Relaxed surfaces of BaSn7S8 (Cm)

Miller indices refer to the conventional cell with roughly a = 8.9 Å, b = 8.0 Å, c = 11.5 Å, beta = 88.4°. A slab's termination, or an adsorbate's site, needn't be the most stable one. Unless it was free, the lattice is the bulk crystal's, which may come from another functional.

A (001) slab (1 Ba, 8 S and 7 Sn atoms), relaxed in r2SCAN+rVV10 with the first 8 atoms held:
16
Lattice="6.0188 0 0 0.6682 5.9816 0 0 0 24.5811" pbc="T T F"
S 4.617 1.487 10.415
S 1.991 4.424 10.415
Sn 4.605 4.12 10.763
Sn 1.157 1.035 10.994
Sn 3.518 0.412 13.396
Sn 0.8 3.451 13.396
S 0.098 0.088 13.509
S 3.422 3.061 13.698
Sn 4.194 1.113 7.873
Sn 1.572 4.045 7.873
S 4.974 4.45 8.233
S 1.617 1.446 8.31
S 3.253 0.035 16.046
S 0.396 3.229 16.046
Sn 3.823 3.42 16.214
Ba 0.244 0.218 16.53

A (010) slab (3 Ba, 24 S and 21 Sn atoms), relaxed in r2SCAN+rVV10 with the first 24 atoms held:
48
Lattice="8.9719 0 0 -0.2646 11.4717 0 0 0 27.7742" pbc="T T F"
S 6.702 9.667 11.734
Sn 3.672 1.618 11.826
S 4.168 4.133 11.844
Sn 7.118 7.114 11.849
Sn 8.158 1.618 11.936
S 8.654 4.133 11.917
Sn 2.633 7.114 11.913
S 2.216 9.667 12.027
S 6.478 1.827 13.887
S 1.968 1.885 13.887
Sn 1.429 4.481 13.887
Sn 5.774 4.712 13.887
S 4.353 7.227 13.887
S -0.159 7.416 13.887
Sn 0.425 9.972 13.887
Ba 4.629 10.399 13.887
S 2.216 9.667 15.747
Sn 8.158 1.618 15.838
Sn 3.672 1.618 15.949
S 4.168 4.133 15.93
S 8.654 4.133 15.857
Sn 2.633 7.114 15.861
Sn 7.118 7.114 15.926
S 6.702 9.667 16.04
S 6.549 9.783 7.913
S 4.112 4.109 8.105
Sn 4.27 1.585 8.205
Sn 6.645 7.268 8.186
S 2.104 1.745 9.823
S 8.658 7.284 9.811
Sn 4.909 9.952 9.845
Ba -0.005 10.346 9.768
S 6.339 1.834 9.866
Sn 2.066 4.45 9.922
Sn 5.987 4.404 9.855
S 4.448 7.413 9.866
S 6.339 1.834 17.909
Sn 2.066 4.45 17.852
Sn 5.987 4.404 17.919
S 4.448 7.413 17.908
Sn 4.909 9.952 17.93
S 2.104 1.745 17.951
S 8.658 7.284 17.964
Ba -0.005 10.346 18.006
Sn 4.27 1.585 19.57
Sn 6.645 7.268 19.589
S 4.112 4.109 19.669
S 6.549 9.783 19.862

A (001) slab (1 Ba, 8 S and 7 Sn atoms), relaxed in r2SCAN+rVV10 with the first 8 atoms held:
16
Lattice="6.0188 0 0 0.6682 5.9816 0 0 0 24.87" pbc="T T F"
S 3.284 0.049 10.453
S 0.413 3.258 10.453
Sn 3.857 3.45 10.759
Ba 0.304 0.272 11.185
Sn 4.038 0.994 13.876
Sn 1.436 3.903 13.876
S 1.485 1.328 14.085
S 4.81 4.303 14.143
Sn 3.596 0.443 7.88
Sn 0.839 3.525 7.88
S 0.158 0.142 8.088
S 3.47 3.104 8.264
S 4.467 1.321 16.431
S 1.809 4.293 16.431
Sn 1.062 0.95 16.689
Sn 4.467 3.996 16.694

A (110) slab (2 Ba, 16 S and 14 Sn atoms), relaxed in r2SCAN+rVV10 with the first 8 atoms held:
32
Lattice="6.0188 0 0 -0.1972 11.473 0 0 0 27.2616" pbc="T T F"
S 3.893 7.279 12.952
S 0.884 9.527 13.184
Sn 1.271 6.971 13.337
Sn 4.328 9.829 13.381
Sn 2.104 1.466 13.881
Sn 5.076 4.328 13.966
S 5.479 1.726 14.285
S 2.462 3.975 14.264
Sn 2.072 1.589 8.151
S 5.424 1.648 8.313
S 2.382 4.101 8.353
Sn 5.01 4.247 8.591
S 4.229 9.333 9.742
Ba 1.213 9.835 10.109
Sn 4.312 6.967 10.395
S 0.903 6.821 10.615
S 2.44 1.307 10.722
Sn 5.016 1.075 10.845
Sn 1.992 4.364 10.945
S 5.372 3.658 11.184
S 4.23 9.377 16.027
Ba 1.218 10.056 16.322
Sn 4.398 6.728 16.357
S 0.975 6.951 16.443
S 2.549 1.439 16.641
Sn 5.118 1.41 16.838
Sn 2.068 4.089 16.912
S 5.529 3.866 17.062
S 3.901 7.147 18.879
Sn 4.322 9.663 18.889
Sn 1.224 6.903 19.045
S 0.767 9.408 19.302

A (11-1) slab (2 Ba, 16 S and 14 Sn atoms), relaxed in r2SCAN+rVV10 with the first 12 atoms held:
32
Lattice="6.0188 0 0 -0.8654 13.02 0 0 0 25.988" pbc="T T F"
Sn 0.571 12.599 11.325
S 3.087 8.578 11.581
S 3.945 12.645 11.804
Ba 0.106 9.117 12.123
Sn 4.408 2.083 12.714
S 1.793 1.633 12.818
S 3.225 5.17 13.17
Sn 0.603 4.719 13.37
Sn 3.841 11.146 14.032
S 0.216 7.06 14.408
S 1.288 11.173 14.426
Sn 3.66 7.238 14.722
Sn 0.141 7.926 8.048
S 2.834 8.033 8.067
Sn 4.297 0.483 9.172
S 1.728 0.985 9.238
S -0.287 10.211 9.207
Sn 3.193 10.114 9.459
Sn 3.329 6.42 10.146
S -0.095 6.541 10.214
S 4.698 2.846 10.279
Sn 1.253 3.313 10.531
S 5.113 0.205 15.475
Sn 3.753 3.65 15.48
Sn 1.731 0.592 15.566
S 0.333 3.718 15.72
Sn 1.109 9.883 16.704
S 3.507 5.785 16.937
S 4.553 9.79 16.895
Ba 0.469 6.335 17.294
S 1.464 12.055 17.901
Sn 4.086 12.111 17.884
